Relaxed surfaces of Ga2AsP (R3m)

Miller indices refer to the conventional cell with roughly a = 3.9 Å, c = 19.2 Å. A slab's termination, or an adsorbate's site, needn't be the most stable one. Unless it was free, the lattice is the bulk crystal's, which may come from another functional.

A (11-20) slab with O added as an adsorbate (4 As, 8 Ga, 1 O and 4 P atoms), relaxed in r2SCAN+rVV10 with the first 8 atoms held:
17
Lattice="6.7856 0 0 2.2619 6.3983 0 0 0 19.8165" pbc="T T F"
As 4.554 5.546 5.382
P 6.782 2.35 5.582
Ga 0.214 0.109 6.138
Ga 4.73 3.268 6.188
Ga 5.529 6.302 7.518
Ga 7.81 3.012 7.604
P 3.283 2.263 7.712
As 7.81 5.462 7.739
P 6.629 2.233 9.512
Ga 4.422 3.011 9.649
As 4.5 5.484 9.621
Ga 8.973 6.308 9.759
O 7.097 2.791 10.931
Ga 3.709 0.137 11.258
Ga 1.804 3.605 11.564
P 3.731 2.404 11.819
As 8.178 5.901 12.058

A (11-20) slab with O added as an adsorbate (4 As, 8 Ga, 1 O and 4 P atoms), relaxed in r2SCAN+rVV10 with the first 8 atoms held:
17
Lattice="6.7856 0 0 2.2619 6.3983 0 0 0 19.8165" pbc="T T F"
As 4.554 5.546 5.382
P 6.782 2.35 5.582
Ga 0.214 0.109 6.138
Ga 4.73 3.268 6.188
Ga 5.529 6.302 7.518
Ga 7.81 3.012 7.604
P 3.283 2.263 7.712
As 7.81 5.462 7.739
P 6.69 2.27 9.615
Ga 4.427 3.015 9.645
As 4.436 5.478 9.6
Ga 8.918 6.296 9.824
Ga 1.243 3.309 11.22
Ga 3.621 0.008 11.294
P 3.356 2.326 11.669
As 8.007 5.576 12.018
O 4.152 2.956 12.786

A (11-20) slab with O added as an adsorbate (4 As, 8 Ga, 1 O and 4 P atoms), relaxed in r2SCAN+rVV10 with the first 8 atoms held:
17
Lattice="6.7856 0 0 2.2619 6.3983 0 0 0 19.8165" pbc="T T F"
As 4.554 5.546 5.382
P 6.782 2.35 5.582
Ga 0.214 0.109 6.138
Ga 4.73 3.268 6.188
Ga 5.529 6.302 7.518
Ga 7.81 3.012 7.604
P 3.283 2.263 7.712
As 7.81 5.462 7.739
P 6.633 2.207 9.537
As 4.43 5.54 9.609
Ga 4.422 3.088 9.693
Ga 8.858 6.245 9.835
Ga 3.582 0.346 11.166
Ga 1.241 2.958 11.187
P 3.395 2.559 11.752
As 7.861 5.854 12.114
O 7.207 4.179 12.224

A (11-20) slab with S added as an adsorbate (4 As, 8 Ga, 4 P and 1 S atoms), relaxed in r2SCAN+rVV10 with the first 8 atoms held:
17
Lattice="6.7856 0 0 2.2619 6.3983 0 0 0 19.8165" pbc="T T F"
As 4.554 5.546 5.382
P 6.782 2.35 5.582
Ga 0.214 0.109 6.138
Ga 4.73 3.268 6.188
Ga 5.529 6.302 7.518
Ga 7.81 3.012 7.604
P 3.283 2.263 7.712
As 7.81 5.462 7.739
P 6.681 2.212 9.556
Ga 4.433 3.02 9.608
As 4.491 5.506 9.635
Ga 8.928 6.224 9.839
Ga 3.744 0.148 11.273
Ga 6.955 3.443 11.495
P 3.499 2.414 11.673
As 8.021 5.508 12.033
S 5.18 2.985 12.867

A (11-20) slab with S added as an adsorbate (4 As, 8 Ga, 4 P and 1 S atoms), relaxed in r2SCAN+rVV10 with the first 8 atoms held:
17
Lattice="6.7856 0 0 2.2619 6.3983 0 0 0 19.8165" pbc="T T F"
As 4.554 5.546 5.382
P 6.782 2.35 5.582
Ga 0.214 0.109 6.138
Ga 4.73 3.268 6.188
Ga 5.529 6.302 7.518
Ga 7.81 3.012 7.604
P 3.283 2.263 7.712
As 7.81 5.462 7.739
P 6.635 2.287 9.561
As 4.488 5.515 9.64
Ga 4.348 3.044 9.748
Ga 8.94 6.307 9.695
Ga 3.682 0.22 11.295
Ga 1.132 2.176 11.484
P 3.384 2.435 11.824
As 8.046 5.581 11.854
S 6.947 0.786 12.985

A (11-20) slab with S added as an adsorbate (4 As, 8 Ga, 4 P and 1 S atoms), relaxed in r2SCAN+rVV10 with the first 8 atoms held:
17
Lattice="6.7856 0 0 2.2619 6.3983 0 0 0 19.8165" pbc="T T F"
As 4.554 5.546 5.382
P 6.782 2.35 5.582
Ga 0.214 0.109 6.138
Ga 4.73 3.268 6.188
Ga 5.529 6.302 7.518
Ga 7.81 3.012 7.604
P 3.283 2.263 7.712
As 7.81 5.462 7.739
P 6.697 2.271 9.623
Ga 4.436 3.02 9.644
As 4.432 5.478 9.6
Ga 8.913 6.296 9.832
Ga 1.188 3.318 11.28
Ga 5.867 6.335 11.34
P 3.353 2.306 11.624
As 8.034 5.597 12.044
S 4.625 3.242 12.887

A (11-20) slab (4 As, 8 Ga and 4 P atoms), relaxed in r2SCAN+rVV10 with the first 8 atoms held:
16
Lattice="6.7856 0 0 2.2619 6.3983 0 0 0 19.8165" pbc="T T F"
As 4.554 5.546 5.382
P 6.782 2.35 5.582
Ga 0.214 0.109 6.138
Ga 4.73 3.268 6.188
Ga 5.529 6.302 7.518
Ga 7.81 3.012 7.604
P 3.283 2.263 7.712
As 7.81 5.462 7.739
P 6.666 2.264 9.602
As 4.414 5.469 9.579
Ga 4.41 3.019 9.716
Ga 8.917 6.304 9.8
Ga 1.327 3.268 11.123
Ga 3.609 0.113 11.182
P 3.38 2.353 11.733
As 7.945 5.542 11.936
